Relaxed structures from a DFT study of Mn on Ru's site at the prismatic ⟨a⟩ edge dislocation in Ru (P63/mmc)

They can include metastable forms and reference structures, such as a clean host or a free molecule. Learned potentials proposed many of the starting structures, and made any amorphous part.

The defect in the dipole's cell (MnRu647), relaxed in PBEsol with the first 422 atoms held:
648
Lattice="36.5623 0 0 1.2785 27.9945 0 0 0 8.4954" pbc="T T T"
Ru 24.765 1.202 0.001
Ru 27.54 1.221 0.001
Ru 21.99 1.262 0.001
Ru 30.333 1.317 0.001
Ru 19.19 1.385 0.001
Ru 33.139 1.44 0.001
Ru 16.396 1.511 0.001
Ru 13.59 1.647 0.001
Ru 35.95 1.571 0.001
Ru 2.203 1.706 0.001
Ru 5.069 1.844 0.001
Ru 10.767 1.772 0.001
Ru 7.897 1.909 0.001
Ru 26.142 3.534 0.001
Ru 20.654 3.629 0.001
Ru 23.401 3.554 0.001
Ru 28.887 3.576 0.001
Ru 17.89 3.741 0.001
Ru 31.65 3.666 0.001
Ru 34.426 3.784 0.001
Ru 0.657 3.914 0.001
Ru 15.121 3.865 0.001
Ru 12.313 3.998 0.001
Ru 3.474 4.056 0.001
Ru 9.509 4.143 0.001
Ru 6.395 4.243 0.001
Ru 22.066 5.915 0.001
Ru 24.777 5.869 0.001
Ru 27.488 5.876 0.001
Ru 30.207 5.932 0.001
Ru 19.352 6 0.001
Ru 32.933 6.026 0.001
Ru 16.627 6.112 0.001
Ru 35.669 6.143 0.001
Ru 13.882 6.231 0.001
Ru 1.887 6.271 0.001
Ru 4.671 6.44 0
Ru 8.126 6.424 0.002
Ru 11.076 6.373 0.001
Ru 20.774 8.295 0.001
Ru 18.115 8.397 0.001
Ru 34.137 8.417 0.001
Ru 15.479 8.521 0.001
Ru 36.764 8.554 0.001
Ru 2.775 8.739 0.001
Ru 12.884 8.674 0.001
Ru 5.314 8.927 0
Ru 10.343 8.872 0.001
Ru 7.816 8.973 0
Ru 16.89 10.828 0.001
Ru 1.378 11.002 0.001
Ru 14.286 10.968 0.001
Ru 11.699 11.111 0
Ru 3.963 11.15 0
Ru 9.12 11.232 0
Ru 6.54 11.268 0
Ru 15.657 13.281 0.001
Ru 2.6 13.446 0.001
Ru 13.059 13.422 0.001
Ru 10.453 13.534 0
Ru 5.211 13.555 0
Ru 7.834 13.588 0
Ru 14.404 15.726 0.001
Ru 3.868 15.844 0.001
Ru 11.784 15.834 0.001
Ru 6.508 15.903 0
Ru 9.151 15.898 0
Ru 15.769 18.034 0.001
Ru 2.503 18.141 0.001
Ru 13.133 18.141 0.001
Ru 5.159 18.216 0.001
Ru 7.822 18.243 0
Ru 10.483 18.217 0.001
Ru 17.189 20.329 0.001
Ru 1.092 20.422 0.001
Ru 14.523 20.439 0.001
Ru 3.776 20.514 0.001
Ru 11.845 20.524 0.001
Ru 6.469 20.566 0.001
Ru 9.158 20.57 0.001
Ru 15.982 22.708 0.001
Ru 2.343 22.786 0.001
Ru 13.249 22.813 0.001
Ru 5.077 22.868 0.001
Ru 7.804 22.904 0.001
Ru 10.526 22.884 0.001
Ru 20.261 24.809 0.001
Ru 17.467 24.945 0.001
Ru 34.643 24.894 0.001
Ru 37.432 25.022 0.001
Ru 3.651 25.136 0.001
Ru 14.694 25.067 0.001
Ru 6.417 25.216 0.001
Ru 9.171 25.229 0.001
Ru 11.925 25.176 0.001
Ru 21.782 27.03 0.001
Ru 33.114 27.098 0.001
Ru 18.981 27.157 0.001
Ru 35.924 27.229 0.001
Ru 16.175 27.292 0.001
Ru 2.173 27.36 0.001
Ru 13.38 27.418 0.001
Ru 4.981 27.483 0.001
Ru 10.567 27.534 0.001
Ru 7.786 27.562 0.001
Ru 26.152 0.435 2.125
Ru 23.372 0.461 2.125
Ru 28.958 0.516 2.125
Ru 20.559 0.578 2.125
Ru 31.766 0.639 2.125
Ru 17.763 0.703 2.125
Ru 14.957 0.839 2.125
Ru 34.579 0.771 2.125
Ru 0.827 0.902 2.125
Ru 3.659 1.037 2.125
Ru 12.157 0.965 2.125
Ru 6.496 1.134 2.125
Ru 9.307 1.102 2.125
Ru 22.014 2.82 2.125
Ru 24.768 2.768 2.125
Ru 27.522 2.782 2.125
Ru 19.245 2.928 2.125
Ru 30.288 2.863 2.125
Ru 16.472 3.05 2.125
Ru 33.07 2.978 2.125
Ru 35.86 3.106 2.125
Ru 2.108 3.243 2.125
Ru 13.678 3.187 2.125
Ru 10.872 3.315 2.124
Ru 4.968 3.399 2.125
Ru 7.934 3.515 2.124
Ru 23.413 5.112 2.125
Ru 26.134 5.093 2.125
Ru 28.861 5.13 2.125
Ru 20.689 5.183 2.125
Ru 31.595 5.213 2.125
Ru 17.957 5.288 2.125
Ru 34.339 5.323 2.125
Ru 0.541 5.446 2.125
Ru 15.217 5.404 2.125
Ru 12.43 5.527 2.125
Ru 3.346 5.568 2.125
Ru 6.318 5.638 2.125
Ru 9.603 5.611 2.124
Ru 22.092 7.472 2.125
Ru 19.414 7.556 2.125
Ru 32.845 7.577 2.125
Ru 16.748 7.666 2.125
Ru 35.508 7.695 2.125
Ru 1.57 7.84 2.125
Ru 14.112 7.795 2.125
Ru 4.108 8.04 2.125
Ru 6.596 8.019 2.122
Ru 11.534 7.96 2.124
Ru 9.025 8.075 2.125
Ru 18.169 9.961 2.125
Ru 15.552 10.085 2.125
Ru 36.681 10.11 2.125
Ru 12.957 10.219 2.124
Ru 2.706 10.267 2.124
Ru 5.28 10.43 2.124
Ru 10.38 10.374 2.124
Ru 7.823 10.495 2.124
Ru 16.926 12.399 2.125
Ru 14.328 12.541 2.125
Ru 1.331 12.571 2.125
Ru 3.927 12.704 2.124
Ru 11.735 12.678 2.124
Ru 6.529 12.803 2.124
Ru 9.135 12.777 2.124
Ru 15.679 14.852 2.125
Ru 2.579 14.997 2.124
Ru 13.073 14.981 2.124
Ru 5.198 15.096 2.124
Ru 7.83 15.126 2.124
Ru 10.457 15.081 2.124
Ru 14.427 17.294 2.125
Ru 3.847 17.399 2.124
Ru 11.796 17.395 2.124
Ru 6.497 17.454 2.124
Ru 9.149 17.451 2.124
Ru 15.822 19.598 2.125
Ru 2.46 19.695 2.125
Ru 13.163 19.7 2.124
Ru 5.136 19.769 2.124
Ru 7.815 19.795 2.124
Ru 10.493 19.772 2.124
Ru 17.312 21.883 2.125
Ru 1.005 21.973 2.125
Ru 14.585 21.995 2.125
Ru 3.73 22.066 2.125
Ru 6.45 22.121 2.124
Ru 9.16 22.127 2.124
Ru 11.872 22.081 2.124
Ru 18.818 24.131 2.125
Ru 36.076 24.216 2.125
Ru 2.289 24.333 2.125
Ru 16.049 24.255 2.125
Ru 5.052 24.422 2.124
Ru 10.537 24.442 2.125
Ru 13.284 24.367 2.125
Ru 7.796 24.463 2.124
Ru 20.35 26.348 2.125
Ru 34.553 26.429 2.125
Ru 17.544 26.485 2.125
Ru 14.748 26.611 2.125
Ru 37.363 26.559 2.125
Ru 3.606 26.682 2.125
Ru 11.949 26.733 2.125
Ru 6.4 26.777 2.125
Ru 9.174 26.795 2.124
Ru 24.765 1.202 4.249
Ru 27.54 1.221 4.249
Ru 21.99 1.262 4.249
Ru 30.333 1.317 4.249
Ru 19.19 1.385 4.249
Ru 33.139 1.44 4.249
Ru 16.396 1.511 4.249
Ru 13.59 1.647 4.249
Ru 35.95 1.571 4.249
Ru 2.203 1.706 4.249
Ru 5.069 1.844 4.248
Ru 10.767 1.772 4.249
Ru 7.897 1.909 4.248
Ru 26.142 3.534 4.249
Ru 20.654 3.629 4.249
Ru 23.401 3.554 4.249
Ru 28.887 3.576 4.249
Ru 17.89 3.741 4.249
Ru 31.65 3.666 4.249
Ru 34.426 3.784 4.249
Ru 0.657 3.914 4.249
Ru 15.121 3.864 4.249
Ru 12.313 3.998 4.249
Ru 3.474 4.056 4.248
Ru 9.509 4.143 4.249
Ru 6.395 4.243 4.249
Ru 22.066 5.915 4.249
Ru 24.777 5.869 4.249
Ru 27.488 5.876 4.249
Ru 30.207 5.932 4.249
Ru 19.352 6 4.249
Ru 32.933 6.026 4.249
Ru 16.627 6.112 4.249
Ru 35.669 6.143 4.249
Ru 13.882 6.231 4.248
Ru 1.887 6.271 4.248
Ru 4.671 6.439 4.248
Ru 8.126 6.424 4.25
Ru 11.076 6.373 4.249
Ru 20.774 8.295 4.249
Ru 18.115 8.397 4.249
Ru 34.137 8.417 4.249
Ru 15.479 8.521 4.249
Ru 36.764 8.554 4.249
Ru 2.775 8.739 4.248
Ru 12.884 8.674 4.248
Ru 5.314 8.927 4.248
Ru 10.343 8.872 4.249
Ru 7.816 8.973 4.247
Ru 16.89 10.828 4.249
Ru 1.378 11.002 4.248
Ru 14.286 10.968 4.249
Ru 11.699 11.111 4.248
Ru 3.963 11.15 4.248
Ru 9.12 11.232 4.248
Ru 6.54 11.268 4.248
Ru 15.657 13.281 4.249
Ru 2.6 13.446 4.248
Ru 13.059 13.422 4.248
Ru 10.453 13.534 4.248
Ru 5.211 13.555 4.248
Ru 7.834 13.588 4.248
Ru 14.404 15.726 4.248
Ru 3.868 15.844 4.248
Ru 11.784 15.834 4.248
Ru 6.508 15.903 4.248
Ru 9.151 15.898 4.248
Ru 15.769 18.034 4.249
Ru 2.503 18.141 4.248
Ru 13.133 18.141 4.248
Ru 5.159 18.216 4.248
Ru 7.822 18.243 4.248
Ru 10.483 18.217 4.248
Ru 17.189 20.329 4.249
Ru 1.092 20.422 4.249
Ru 14.523 20.439 4.248
Ru 3.776 20.514 4.248
Ru 11.845 20.524 4.248
Ru 6.469 20.566 4.248
Ru 9.158 20.57 4.248
Ru 15.982 22.708 4.249
Ru 2.343 22.786 4.249
Ru 13.249 22.813 4.248
Ru 5.077 22.868 4.248
Ru 7.804 22.904 4.248
Ru 10.526 22.884 4.248
Ru 20.261 24.809 4.249
Ru 17.467 24.945 4.249
Ru 34.643 24.894 4.249
Ru 37.432 25.022 4.249
Ru 3.651 25.136 4.249
Ru 14.694 25.067 4.249
Ru 6.417 25.216 4.248
Ru 9.171 25.229 4.248
Ru 11.925 25.176 4.248
Ru 21.782 27.03 4.249
Ru 33.114 27.098 4.249
Ru 18.981 27.157 4.249
Ru 35.924 27.229 4.249
Ru 16.175 27.292 4.249
Ru 2.173 27.36 4.249
Ru 13.38 27.418 4.249
Ru 4.981 27.483 4.249
Ru 10.567 27.534 4.248
Ru 7.786 27.562 4.248
Ru 26.152 0.435 6.373
Ru 23.372 0.461 6.373
Ru 28.958 0.516 6.373
Ru 20.559 0.578 6.373
Ru 31.766 0.639 6.373
Ru 17.763 0.703 6.373
Ru 14.957 0.839 6.372
Ru 34.579 0.771 6.373
Ru 0.827 0.902 6.372
Ru 3.659 1.037 6.372
Ru 12.157 0.965 6.373
Ru 6.496 1.134 6.372
Ru 9.307 1.102 6.372
Ru 22.014 2.82 6.373
Ru 24.768 2.768 6.373
Ru 27.522 2.782 6.373
Ru 19.245 2.928 6.373
Ru 30.288 2.863 6.373
Ru 16.472 3.05 6.373
Ru 33.07 2.978 6.373
Ru 35.86 3.106 6.372
Ru 2.108 3.243 6.372
Ru 13.678 3.187 6.373
Ru 10.872 3.315 6.372
Ru 4.968 3.399 6.372
Ru 7.934 3.515 6.372
Ru 23.413 5.112 6.373
Ru 26.134 5.093 6.373
Ru 28.861 5.13 6.373
Ru 20.689 5.183 6.373
Ru 31.595 5.213 6.373
Ru 17.957 5.288 6.373
Ru 34.339 5.323 6.372
Ru 0.541 5.446 6.372
Ru 15.217 5.404 6.373
Ru 12.43 5.527 6.373
Ru 3.346 5.568 6.373
Ru 6.318 5.638 6.373
Ru 9.602 5.611 6.372
Ru 22.092 7.472 6.373
Ru 19.414 7.556 6.373
Ru 32.845 7.577 6.372
Ru 16.748 7.666 6.373
Ru 35.508 7.695 6.373
Ru 1.57 7.84 6.373
Ru 14.112 7.795 6.372
Ru 4.108 8.04 6.372
Ru 6.596 8.019 6.37
Ru 11.534 7.96 6.372
Ru 9.025 8.075 6.372
Ru 18.169 9.961 6.373
Ru 15.552 10.085 6.372
Ru 36.681 10.11 6.372
Ru 12.957 10.219 6.372
Ru 2.706 10.267 6.372
Ru 5.28 10.43 6.371
Ru 10.38 10.374 6.372
Ru 7.823 10.495 6.371
Ru 16.926 12.399 6.372
Ru 14.328 12.541 6.372
Ru 1.331 12.571 6.372
Ru 3.927 12.704 6.372
Ru 11.735 12.678 6.372
Ru 6.529 12.803 6.371
Ru 9.135 12.777 6.371
Ru 15.679 14.852 6.372
Ru 2.579 14.997 6.372
Ru 13.073 14.981 6.372
Ru 5.198 15.096 6.371
Ru 7.83 15.126 6.372
Ru 10.457 15.081 6.371
Ru 14.427 17.294 6.372
Ru 3.847 17.399 6.372
Ru 11.796 17.395 6.372
Ru 6.497 17.454 6.372
Ru 9.149 17.451 6.372
Ru 15.822 19.598 6.372
Ru 2.46 19.695 6.372
Ru 13.163 19.7 6.372
Ru 5.136 19.769 6.372
Ru 7.815 19.795 6.372
Ru 10.493 19.772 6.372
Ru 17.312 21.883 6.372
Ru 1.005 21.973 6.372
Ru 14.585 21.995 6.372
Ru 3.73 22.066 6.372
Ru 6.45 22.121 6.372
Ru 9.16 22.127 6.372
Ru 11.872 22.081 6.372
Ru 18.818 24.131 6.372
Ru 36.076 24.216 6.373
Ru 2.289 24.333 6.372
Ru 16.049 24.255 6.372
Ru 5.052 24.422 6.372
Ru 10.537 24.442 6.372
Ru 13.284 24.367 6.372
Ru 7.796 24.463 6.372
Ru 20.35 26.348 6.372
Ru 34.553 26.429 6.373
Ru 17.544 26.485 6.372
Ru 14.748 26.611 6.372
Ru 37.363 26.559 6.372
Ru 3.606 26.682 6.372
Ru 11.949 26.733 6.372
Ru 6.4 26.777 6.372
Ru 9.174 26.795 6.372
Ru 23.445 8.226 0.002
Ru 26.122 8.203 0.002
Ru 28.802 8.23 0.002
Ru 31.476 8.305 0.001
Ru 24.789 10.549 0.002
Ru 27.44 10.547 0.001
Ru 22.143 10.602 0.001
Ru 30.088 10.603 0.002
Ru 19.51 10.703 0.001
Ru 32.725 10.705 0.001
Ru 35.343 10.843 0.001
Ru 23.48 12.916 0.002
Ru 26.109 12.876 0.004
Ru 28.737 12.907 0.004
Ru 20.865 13.016 0.002
Ru 31.356 13.002 0.002
Ru 18.257 13.144 0.001
Ru 33.963 13.141 0.001
Ru 36.562 13.297 0.001
Ru 24.804 15.22 0.001
Ru 27.408 15.217 0.024
Ru 22.204 15.319 0.002
Ru 30.009 15.294 0.001
Ru 32.604 15.429 0.002
Ru 19.611 15.454 0.001
Ru 17.012 15.596 0.001
Ru 35.199 15.59 0.001
Ru 1.245 15.732 0.001
Ru 26.129 17.488 0.024
Ru 23.565 17.622 0.004
Ru 28.643 17.555 0.021
Ru 31.224 17.731 0.005
Ru 20.986 17.775 0.002
Ru 18.388 17.91 0.002
Ru 33.813 17.888 0.002
Ru 36.427 18.025 0.001
Ru 24.917 19.914 0.009
Ru 22.408 20.036 0.002
Ru 29.825 19.954 0.005
Ru 19.828 20.2 0.002
Ru 32.364 20.158 0.001
Ru 34.99 20.303 0.001
Ru 24.335 22.379 0.002
Ru 27.618 22.354 0.002
Ru 30.592 22.425 0.001
Ru 21.508 22.468 0.001
Ru 18.722 22.591 0.001
Ru 33.396 22.552 0.001
Ru 36.161 22.676 0.001
Ru 26.004 24.48 0.001
Ru 28.968 24.595 0.001
Ru 23.068 24.679 0.002
Ru 31.83 24.754 0.002
Ru 24.632 26.893 0.001
Ru 27.443 26.862 0.001
Ru 30.28 26.96 0.002
Ru 24.78 7.428 2.125
Ru 27.47 7.432 2.125
Ru 30.161 7.485 2.125
Ru 23.455 9.782 2.125
Ru 26.116 9.758 2.125
Ru 28.778 9.784 2.125
Ru 20.804 9.855 2.125
Ru 31.431 9.861 2.125
Ru 34.069 9.974 2.125
Ru 24.788 12.105 2.125
Ru 27.429 12.097 2.125
Ru 22.154 12.164 2.125
Ru 30.066 12.162 2.125
Ru 19.534 12.27 2.125
Ru 32.689 12.268 2.125
Ru 35.298 12.409 2.125
Ru 26.111 14.433 2.126
Ru 23.487 14.463 2.125
Ru 28.718 14.47 2.126
Ru 20.88 14.575 2.125
Ru 31.334 14.554 2.125
Ru 18.281 14.715 2.125
Ru 33.934 14.704 2.125
Ru 36.533 14.86 2.125
Mn 27.395 16.734 2.126
Ru 24.85 16.756 2.126
Ru 29.939 16.839 2.126
Ru 22.249 16.884 2.125
Ru 19.657 17.028 2.125
Ru 32.549 16.994 2.125
Ru 17.049 17.167 2.125
Ru 35.151 17.157 2.125
Ru 1.21 17.294 2.125
Ru 26.14 18.996 2.126
Ru 28.611 19.049 2.126
Ru 23.603 19.126 2.125
Ru 21.06 19.322 2.125
Ru 31.156 19.261 2.125
Ru 33.731 19.444 2.125
Ru 18.461 19.473 2.125
Ru 36.36 19.582 2.125
Ru 29.265 21.549 2.125
Ru 22.861 21.622 2.124
Ru 25.803 21.555 2.123
Ru 32.052 21.726 2.125
Ru 20.056 21.764 2.125
Ru 34.831 21.856 2.125
Ru 27.538 23.75 2.124
Ru 24.434 23.85 2.124
Ru 30.462 23.939 2.125
Ru 21.626 23.997 2.125
Ru 33.281 24.085 2.125
Ru 26.042 26.085 2.125
Ru 23.173 26.222 2.125
Ru 28.869 26.151 2.125
Ru 31.736 26.292 2.125
Ru 23.445 8.226 4.249
Ru 26.122 8.203 4.249
Ru 28.802 8.23 4.249
Ru 31.476 8.305 4.249
Ru 24.789 10.549 4.249
Ru 27.44 10.547 4.249
Ru 22.143 10.602 4.249
Ru 30.088 10.603 4.249
Ru 19.51 10.703 4.249
Ru 32.725 10.705 4.249
Ru 35.342 10.843 4.249
Ru 23.48 12.916 4.249
Ru 26.109 12.876 4.247
Ru 28.737 12.907 4.247
Ru 20.865 13.016 4.249
Ru 31.356 13.002 4.249
Ru 18.258 13.144 4.249
Ru 33.963 13.141 4.249
Ru 36.562 13.297 4.249
Ru 27.408 15.217 4.227
Ru 22.204 15.319 4.249
Ru 32.604 15.429 4.249
Ru 19.611 15.454 4.249
Ru 17.012 15.596 4.248
Ru 35.199 15.59 4.249
Ru 1.245 15.732 4.248
Ru 26.129 17.489 4.229
Ru 23.565 17.622 4.246
Ru 28.643 17.555 4.23
Ru 31.224 17.731 4.246
Ru 20.986 17.775 4.248
Ru 18.388 17.91 4.249
Ru 33.813 17.888 4.248
Ru 36.427 18.025 4.248
Ru 24.918 19.915 4.242
Ru 22.408 20.036 4.249
Ru 29.826 19.953 4.245
Ru 19.828 20.199 4.248
Ru 32.364 20.158 4.249
Ru 34.99 20.303 4.249
Ru 24.335 22.379 4.248
Ru 27.618 22.355 4.247
Ru 30.592 22.425 4.248
Ru 21.508 22.468 4.248
Ru 18.722 22.59 4.249
Ru 33.396 22.552 4.249
Ru 36.161 22.676 4.249
Ru 28.968 24.595 4.249
Ru 23.068 24.679 4.249
Ru 31.83 24.754 4.249
Ru 24.632 26.893 4.249
Ru 27.443 26.862 4.249
Ru 30.279 26.96 4.249
Ru 24.804 15.22 4.251
Ru 30.009 15.294 4.25
Ru 27.342 19.974 4.264
Ru 26.004 24.48 4.25
Ru 24.78 7.428 6.373
Ru 27.47 7.432 6.373
Ru 30.161 7.485 6.373
Ru 23.455 9.781 6.373
Ru 26.115 9.757 6.373
Ru 28.778 9.784 6.373
Ru 20.804 9.855 6.373
Ru 31.432 9.86 6.373
Ru 34.069 9.974 6.373
Ru 24.788 12.102 6.373
Ru 27.43 12.098 6.373
Ru 22.154 12.164 6.373
Ru 30.067 12.158 6.373
Ru 19.534 12.27 6.373
Ru 32.69 12.268 6.373
Ru 35.298 12.409 6.372
Ru 26.108 14.415 6.373
Ru 28.723 14.449 6.373
Ru 23.485 14.462 6.373
Ru 20.88 14.575 6.373
Ru 31.335 14.552 6.373
Ru 18.28 14.715 6.373
Ru 33.935 14.703 6.373
Ru 36.534 14.859 6.373
Ru 27.397 16.727 6.373
Ru 24.823 16.764 6.373
Ru 29.968 16.846 6.373
Ru 22.243 16.886 6.373
Ru 19.654 17.028 6.373
Ru 32.555 16.997 6.373
Ru 17.049 17.167 6.373
Ru 35.153 17.157 6.373
Ru 1.21 17.295 6.372
Ru 26.122 19.014 6.374
Ru 23.599 19.125 6.373
Ru 28.624 19.061 6.374
Ru 21.057 19.321 6.373
Ru 31.158 19.259 6.373
Ru 33.733 19.444 6.373
Ru 18.46 19.474 6.373
Ru 36.361 19.582 6.373
Ru 22.862 21.622 6.372
Ru 25.81 21.566 6.372
Ru 29.268 21.552 6.372
Ru 32.051 21.727 6.373
Ru 20.056 21.764 6.373
Ru 34.831 21.856 6.373
Ru 24.431 23.849 6.372
Ru 27.542 23.751 6.372
Ru 30.463 23.939 6.373
Ru 21.627 23.997 6.372
Ru 33.281 24.085 6.373
Ru 26.042 26.085 6.373
Ru 23.173 26.222 6.373
Ru 28.87 26.152 6.373
Ru 31.736 26.292 6.373
Ru 27.342 19.974 8.488
